Relaxed point defects in CoNi5Al2 (I4/mmm)

Each is one defect in a periodic cell, named by the atoms that it adds and removes. Nearby atoms may have rearranged, and its site needn't be the most stable one. Unless it was free, the lattice is the bulk crystal's, which may come from another functional.

One interstitial H atom (Al16Co8HNi40, net moment 22.5 μB), relaxed in r2SCAN with the lattice free:
65
Lattice="5.0401 5.0401 -6.983 5.0401 5.0401 6.983 5.0401 -5.0401 6.983" pbc="T T T"
Ni 6.304 6.286 -5.225
Ni 5.049 5.032 -3.487
H 2.529 2.511 -1.672
Ni 3.804 3.786 -1.743
Ni 6.311 3.77 -1.741
Ni 6.309 6.292 -1.742
Al 5.058 2.511 0.015
Ni 7.569 2.511 0.006
Al 10.079 2.511 0.015
Co 5.05 5.032 0.004
Al 7.569 5.03 0.003
Ni 7.569 7.551 0.001
Ni 2.529 2.511 0.051
Ni 6.303 6.285 1.742
Ni 8.835 6.285 1.742
Ni 8.835 8.818 1.742
Ni 3.794 1.246 1.758
Ni 6.311 1.252 1.751
Ni 8.827 1.252 1.751
Ni 3.794 3.776 1.758
Ni 6.311 3.77 1.751
Ni 8.827 3.77 1.751
Ni 11.344 3.776 1.758
Co 7.569 7.551 3.423
Al 2.529 -0.01 3.497
Ni 5.048 -0.009 3.496
Al 7.569 -0.005 3.488
Co 2.529 2.511 3.494
Al 5.05 2.511 3.497
Co 7.569 2.511 3.496
Al 10.088 2.511 3.497
Ni 5.048 5.031 3.496
Al 7.569 5.027 3.488
Ni 10.089 5.031 3.496
Al 10.093 7.551 3.488
Ni 3.787 -1.27 5.242
Ni 6.294 -1.254 5.24
Ni 3.788 1.252 5.241
Ni 6.31 1.253 5.242
Ni 8.828 1.253 5.242
Ni 3.788 3.771 5.241
Ni 6.31 3.769 5.242
Ni 8.828 3.769 5.242
Ni 11.35 3.771 5.241
Ni 6.294 6.277 5.24
Ni 8.844 6.277 5.24
Ni 11.351 6.292 5.242
Co 5.048 -0.008 6.987
Al 7.569 0.001 6.998
Al 5.05 2.511 6.986
Ni 7.569 2.511 6.989
Al 10.087 2.511 6.986
Co 5.048 5.03 6.987
Al 7.569 5.022 6.998
Co 10.09 5.03 6.987
Al 12.609 5.033 6.986
Ni 6.31 1.253 8.734
Ni 8.828 1.253 8.734
Ni 6.31 3.769 8.734
Ni 8.828 3.769 8.734
Ni 11.343 3.777 8.725
Al 7.569 -0.008 10.48
Co 7.569 2.511 10.479
Al 10.085 2.511 10.471
Ni 8.827 1.252 12.225
